Relaxed structures from a DFT study of these cases:
- the reaction La* + F* + iPrOH(g) → La(OiPr)* + HF(g) at a top La atom (originally bonded to 9 F) on LaF3(0001)
- the reaction La(OiPr)* + 2 F* → La vacancy + LaF2(OiPr)(g) at a top La atom (originally bonded to 9 F) on LaF3(0001)
- the reaction La* + 3 F* → La vacancy + LaF3(g) at a top La atom (originally bonded to 9 F) on LaF3(0001)
- the reaction La* + 3 F* + iPrOH(g) → La vacancy + LaF2(OiPr)(g) + HF(g) at a top La atom (originally bonded to 9 F) on LaF3(0001)
- the etch reaction LaF3(s) + iPrOH(g) → LaF2(OiPr)(g) + HF(g) of bulk LaF3 (P-3c1)
- a top La atom (originally bonded to 9 F) carrying 1 OiPr (the surface has 1 F fewer) on LaF3(0001)

They can include metastable forms and reference structures, such as a clean host or a free molecule. Learned potentials proposed many of the starting structures, and made any amorphous part.

A slab (C3F80H7La27O), relaxed in r2SCAN+rVV10 with the first 24 atoms held:
118
Lattice="12.3864 0 0 6.1932 10.727 0 0 0 30" pbc="T T F"
F 9.851 0.834 6.003
F 6.738 0.966 6.004
F 1.99 1.778 6.003
F 3.66 4.408 6.004
F 12.938 4.535 6
F 8.18 5.353 6.004
F 9.845 7.982 6
F 6.738 8.114 6.003
F 14.376 8.937 6
F 10.323 3.577 6.57
F 16.513 7.152 6.57
F 10.322 10.725 6.57
F 0 0 7.025
F 6.193 3.575 7.03
F 12.386 7.151 7.018
La 8.314 2.275 7.205
La 4.007 2.389 7.205
La 12.455 2.486 7.204
La 14.505 5.848 7.205
La 10.198 5.968 7.205
La 6.259 6.062 7.205
La 8.312 9.424 7.204
La 16.392 9.543 7.204
La 12.455 9.638 7.205
F 8.265 -0.001 8.005
F 2.061 3.57 8.003
F 8.255 7.158 8.005
F 2.277 0.894 8.415
F 5.839 1.173 8.407
F 10.477 1.523 8.413
F 8.45 4.472 8.405
F 12.028 4.734 8.42
F 4.287 5.08 8.408
F 14.657 8.048 8.423
F 5.83 8.311 8.411
F 10.472 8.671 8.422
F 8.15 2.122 9.605
F 12.666 2.365 9.619
F 3.952 2.607 9.614
F 14.343 5.67 9.6
F 6.472 5.998 9.605
F 10.131 6.193 9.596
F 8.1 9.312 9.618
F 12.683 9.583 9.599
F 16.402 9.782 9.617
F 10.317 3.595 10.407
F 16.497 7.138 10.408
F 10.343 10.721 10.419
F 6.193 3.577 10.715
F 12.387 7.147 10.682
La 2.118 1.2 10.849
La 6.21 1.155 10.827
La 10.287 1.231 10.836
La 12.396 4.73 10.843
La 4.084 4.772 10.825
La 8.283 4.804 10.822
La 6.171 8.297 10.84
La 10.283 8.35 10.844
La 14.473 8.368 10.847
F 12.385 0.002 10.95
F 14.435 3.557 11.288
F 8.245 7.179 11.257
F 14.478 10.719 11.255
F 4.309 2.162 12.091
F 12.061 2.44 12.081
F 8.368 2.649 12.074
F 10.507 5.785 12.052
F 5.9 5.927 12.072
F 14.516 6.211 12.059
F 16.619 9.228 12.087
F 12.137 9.443 12.059
F 8.47 9.783 12.088
F 6.699 0.966 13.178
F 3.752 4.474 13.213
F 8.183 5.296 13.181
F 10.131 0.884 13.282
F 1.883 1.496 13.286
F 12.66 4.765 13.305
F 10.157 8.095 13.316
F 6.553 8.34 13.275
F 14.313 8.596 13.324
F 4.18 0.08 13.711
F 10.219 3.578 13.691
F 4.171 7.069 13.708
F 6.219 3.558 14.153
La 8.297 2.297 14.484
La 4.042 2.408 14.512
La 12.221 2.476 14.469
La 10.248 5.854 14.456
La 14.57 5.946 14.461
La 6.224 6.018 14.479
La 16.494 9.36 14.479
La 8.411 9.614 14.482
La 12.318 9.641 14.459
F 12.378 0.003 14.74
F 12.38 7.152 14.731
F 14.295 3.575 15.115
F 8.304 7.22 15.146
F 14.483 10.62 15.153
F 5.88 1.209 15.568
F 8.421 4.456 15.571
F 2.593 0.877 15.721
F 10.318 1.799 15.714
F 11.681 4.493 15.724
O 4.291 4.955 15.669
F 15.05 7.857 15.75
F 5.662 8.08 15.7
F 10.421 9.068 15.729
C 4.303 4.93 17.095
H 3.107 3.115 17.239
H 4.878 2.849 17.295
H 6.463 4.853 17.261
H 5.777 6.51 17.341
H 3.498 5.582 17.475
C 4.059 3.513 17.6
C 5.628 5.465 17.627
H 4.026 3.481 18.691
H 5.663 5.424 18.717

A slab (C3F80H7La27O), relaxed in r2SCAN+rVV10 with the first 24 atoms held:
118
Lattice="12.3864 0 0 6.1932 10.727 0 0 0 30" pbc="T T F"
F 9.851 0.834 6.003
F 6.738 0.966 6.004
F 1.99 1.778 6.003
F 3.66 4.408 6.004
F 12.938 4.535 6
F 8.18 5.353 6.004
F 9.845 7.982 6
F 6.738 8.114 6.003
F 14.376 8.937 6
F 10.323 3.577 6.57
F 16.513 7.152 6.57
F 10.322 10.725 6.57
F 0 0 7.025
F 6.193 3.575 7.03
F 12.386 7.151 7.018
La 8.314 2.275 7.205
La 4.007 2.389 7.205
La 12.455 2.486 7.204
La 14.505 5.848 7.205
La 10.198 5.968 7.205
La 6.259 6.062 7.205
La 8.312 9.424 7.204
La 16.392 9.543 7.204
La 12.455 9.638 7.205
F 8.264 0 8.002
F 2.06 3.57 8.004
F 8.255 7.158 8.005
F 2.273 0.893 8.412
F 5.843 1.174 8.408
F 10.475 1.524 8.416
F 8.449 4.47 8.407
F 12.027 4.733 8.422
F 4.289 5.081 8.404
F 14.658 8.049 8.42
F 5.829 8.313 8.413
F 10.475 8.669 8.424
F 8.154 2.118 9.613
F 12.657 2.361 9.619
F 3.954 2.605 9.605
F 14.345 5.675 9.595
F 6.473 5.999 9.606
F 10.129 6.191 9.599
F 8.102 9.313 9.617
F 12.691 9.59 9.599
F 16.39 9.785 9.619
F 10.316 3.597 10.422
F 16.5 7.137 10.41
F 10.343 10.717 10.411
F 6.192 3.574 10.708
F 12.389 7.154 10.67
La 2.115 1.196 10.84
La 6.212 1.152 10.826
La 10.287 1.233 10.849
La 12.4 4.732 10.843
La 4.084 4.77 10.821
La 8.279 4.8 10.826
La 6.176 8.293 10.837
La 10.289 8.349 10.846
La 14.477 8.371 10.844
F 6.192 10.725 10.946
F 14.432 3.551 11.257
F 8.25 7.179 11.255
F 14.475 10.723 11.288
F 4.303 2.149 12.071
F 12.065 2.443 12.089
F 8.357 2.649 12.09
F 10.53 5.796 12.058
F 5.91 5.92 12.074
F 14.501 6.207 12.05
F 16.629 9.226 12.082
F 12.14 9.46 12.058
F 8.47 9.778 12.088
F 6.638 1.007 13.211
F 3.702 4.44 13.178
F 8.204 5.322 13.175
F 10.149 0.884 13.288
F 1.886 1.504 13.276
F 12.68 4.749 13.317
F 10.175 8.101 13.326
F 6.554 8.333 13.284
F 14.317 8.578 13.308
F 4.18 0.081 13.707
F 10.222 3.581 13.712
F 4.179 7.056 13.691
F 6.195 3.603 14.127
La 8.277 2.296 14.511
La 4.06 2.386 14.48
La 12.237 2.477 14.482
La 10.264 5.85 14.458
La 14.577 5.948 14.454
La 6.252 6.032 14.484
La 16.52 9.342 14.47
La 8.421 9.608 14.479
La 12.338 9.645 14.46
F 12.388 7.145 14.733
F 6.193 10.718 14.742
F 14.363 3.584 15.146
F 14.529 10.589 15.115
F 8.335 7.235 15.152
F 8.38 4.491 15.564
F 4.323 5.048 15.566
F 2.557 0.868 15.7
O 5.949 1.241 15.667
F 10.327 1.809 15.722
F 11.701 4.49 15.73
F 15.044 7.866 15.726
F 5.668 8.028 15.715
F 10.444 9.11 15.751
C 5.967 1.249 17.094
H 8.137 1.121 17.236
H 3.861 1.725 17.348
H 7.48 2.787 17.31
H 4.948 3.152 17.282
H 5.808 0.22 17.462
C 7.316 1.742 17.604
C 4.839 2.118 17.638
H 7.359 1.716 18.694
H 4.86 2.157 18.728

A slab (C3F80H7La27O), relaxed in r2SCAN+rVV10 with the first 24 atoms held:
118
Lattice="12.3864 0 0 6.1932 10.727 0 0 0 30" pbc="T T F"
F 9.851 0.834 6.003
F 6.738 0.966 6.004
F 1.99 1.778 6.003
F 3.66 4.408 6.004
F 12.938 4.535 6
F 8.18 5.353 6.004
F 9.845 7.982 6
F 6.738 8.114 6.003
F 14.376 8.937 6
F 10.323 3.577 6.57
F 16.513 7.152 6.57
F 10.322 10.725 6.57
F 0 0 7.025
F 6.193 3.575 7.03
F 12.386 7.151 7.018
La 8.314 2.275 7.205
La 4.007 2.389 7.205
La 12.455 2.486 7.204
La 14.505 5.848 7.205
La 10.198 5.968 7.205
La 6.259 6.062 7.205
La 8.312 9.424 7.204
La 16.392 9.543 7.204
La 12.455 9.638 7.205
F 2.06 3.569 8.003
F 8.255 7.159 8.005
F 14.459 10.725 8.006
F 2.277 0.894 8.415
F 5.84 1.174 8.406
F 10.477 1.523 8.413
F 8.448 4.473 8.404
F 12.028 4.733 8.421
F 4.288 5.078 8.407
F 14.658 8.048 8.424
F 5.83 8.31 8.411
F 10.471 8.673 8.422
F 8.151 2.123 9.605
F 12.662 2.361 9.621
F 3.951 2.606 9.612
F 14.346 5.668 9.599
F 6.471 5.999 9.605
F 10.128 6.193 9.594
F 8.098 9.317 9.62
F 12.684 9.586 9.598
F 16.407 9.781 9.618
F 10.316 3.598 10.409
F 16.495 7.136 10.409
F 10.346 10.721 10.42
F 6.192 3.577 10.708
F 12.387 7.147 10.668
La 2.119 1.198 10.849
La 6.211 1.157 10.825
La 10.288 1.234 10.837
La 12.397 4.731 10.844
La 4.085 4.77 10.826
La 8.281 4.805 10.821
La 6.169 8.296 10.84
La 10.284 8.349 10.843
La 14.472 8.368 10.845
F 12.385 0.002 10.963
F 14.434 3.554 11.286
F 8.244 7.182 11.254
F 14.481 10.719 11.252
F 10.512 5.796 12.049
F 4.306 2.163 12.089
F 12.057 2.448 12.084
F 8.367 2.646 12.074
F 5.902 5.928 12.072
F 14.506 6.208 12.056
F 16.613 9.223 12.088
F 12.144 9.434 12.057
F 8.479 9.782 12.09
F 6.704 0.953 13.171
F 3.737 4.473 13.208
F 8.192 5.31 13.174
F 10.139 0.885 13.287
F 1.878 1.487 13.29
F 12.649 4.771 13.312
F 10.168 8.102 13.32
F 6.548 8.35 13.278
F 14.315 8.582 13.331
F 4.189 0.088 13.715
F 10.205 3.583 13.696
F 4.176 7.06 13.71
F 6.212 3.561 14.094
La 8.281 2.293 14.486
La 4.043 2.417 14.511
La 12.207 2.476 14.471
La 10.249 5.858 14.452
La 14.57 5.946 14.459
La 6.236 6.013 14.483
La 16.501 9.351 14.478
La 8.415 9.625 14.481
La 12.323 9.637 14.455
F 12.38 7.152 14.738
F 12.377 0.005 14.757
F 14.287 3.577 15.113
F 8.313 7.229 15.142
F 14.486 10.611 15.15
F 5.911 1.244 15.558
F 8.371 4.467 15.56
F 2.604 0.881 15.724
F 10.302 1.812 15.718
F 11.666 4.491 15.729
O 4.297 4.936 15.664
F 5.667 8.07 15.702
F 10.427 9.084 15.733
F 15.061 7.847 15.754
C 4.276 4.92 17.091
H 3.098 3.092 17.229
H 4.871 2.847 17.314
H 6.43 4.878 17.31
H 3.451 5.563 17.445
H 5.718 6.525 17.356
C 4.039 3.504 17.601
C 5.577 5.482 17.651
H 3.988 3.481 18.691
H 5.584 5.452 18.742

A slab (C3F80H7La27O), relaxed in r2SCAN+rVV10 with the first 24 atoms held:
118
Lattice="12.3864 0 0 6.1932 10.727 0 0 0 30" pbc="T T F"
F 9.851 0.834 6.003
F 6.738 0.966 6.004
F 1.99 1.778 6.003
F 3.66 4.408 6.004
F 12.938 4.535 6
F 8.18 5.353 6.004
F 9.845 7.982 6
F 6.738 8.114 6.003
F 14.376 8.937 6
F 10.323 3.577 6.57
F 16.513 7.152 6.57
F 10.322 10.725 6.57
F 0 0 7.025
F 6.193 3.575 7.03
F 12.386 7.151 7.018
La 8.314 2.275 7.205
La 4.007 2.389 7.205
La 12.455 2.486 7.204
La 14.505 5.848 7.205
La 10.198 5.968 7.205
La 6.259 6.062 7.205
La 8.312 9.424 7.204
La 16.392 9.543 7.204
La 12.455 9.638 7.205
F 8.264 0 8.004
F 2.06 3.57 8.005
F 8.255 7.158 8.006
F 2.273 0.894 8.412
F 5.842 1.172 8.409
F 10.475 1.525 8.416
F 8.452 4.47 8.408
F 12.026 4.732 8.421
F 4.288 5.083 8.405
F 14.659 8.049 8.42
F 5.83 8.313 8.413
F 10.474 8.67 8.423
F 8.15 2.119 9.613
F 12.659 2.362 9.618
F 3.956 2.609 9.606
F 14.339 5.679 9.596
F 6.474 5.994 9.605
F 10.136 6.194 9.599
F 8.102 9.312 9.617
F 12.69 9.581 9.6
F 16.391 9.786 9.618
F 10.316 3.595 10.415
F 16.502 7.138 10.402
F 10.342 10.719 10.405
F 6.191 3.575 10.726
F 12.389 7.153 10.7
La 2.117 1.199 10.839
La 6.21 1.15 10.827
La 10.287 1.233 10.847
La 12.397 4.729 10.843
La 4.084 4.774 10.822
La 8.283 4.8 10.827
La 6.177 8.293 10.834
La 10.289 8.353 10.845
La 14.48 8.37 10.842
F 6.192 10.726 10.945
F 14.434 3.554 11.262
F 8.251 7.178 11.257
F 14.474 10.723 11.288
F 4.299 2.143 12.071
F 12.065 2.444 12.087
F 8.363 2.649 12.09
F 10.518 5.78 12.058
F 5.907 5.929 12.074
F 14.52 6.208 12.053
F 16.629 9.226 12.079
F 12.134 9.474 12.059
F 8.471 9.778 12.086
F 6.632 1.018 13.217
F 3.722 4.442 13.188
F 8.195 5.309 13.182
F 10.148 0.884 13.287
F 1.886 1.502 13.274
F 12.683 4.754 13.314
F 10.172 8.095 13.322
F 6.555 8.334 13.282
F 14.316 8.587 13.308
F 4.176 0.076 13.706
F 10.229 3.578 13.709
F 4.177 7.065 13.69
F 6.197 3.607 14.169
La 8.285 2.3 14.51
La 4.062 2.375 14.477
La 12.243 2.476 14.48
La 10.264 5.847 14.457
La 14.581 5.949 14.455
La 6.243 6.04 14.482
La 16.514 9.348 14.468
La 8.417 9.602 14.476
La 12.337 9.646 14.461
F 12.388 7.146 14.73
F 6.193 10.72 14.739
F 14.37 3.581 15.142
F 8.331 7.231 15.149
F 14.527 10.597 15.119
F 8.415 4.485 15.572
F 4.312 5.083 15.579
F 2.554 0.863 15.698
O 5.937 1.226 15.673
F 10.333 1.808 15.721
F 11.711 4.49 15.728
F 15.038 7.872 15.725
F 5.667 8.041 15.713
F 10.442 9.103 15.749
C 5.956 1.249 17.098
H 8.126 1.124 17.236
H 3.851 1.733 17.341
H 7.468 2.79 17.296
H 4.942 3.157 17.269
H 5.796 0.225 17.478
C 7.305 1.748 17.6
C 4.829 2.126 17.632
H 7.352 1.733 18.691
H 4.846 2.173 18.722

A molecule (C3F2H7LaO), relaxed in r2SCAN+rVV10:
14
C3F2H7LaO
La -1.133 -1.96 1.903
F -1.041 -3.762 0.796
F -0.226 -2.103 3.81
O -0.422 -0.289 0.793
C 0.216 0.694 0.012
C -0.816 1.436 -0.823
C 1.288 0.052 -0.856
H 0.699 1.413 0.691
H -1.58 1.878 -0.183
H -1.3 0.745 -1.517
H -0.35 2.235 -1.403
H 0.832 -0.671 -1.536
H 2.019 -0.471 -0.237
H 1.814 0.802 -1.45
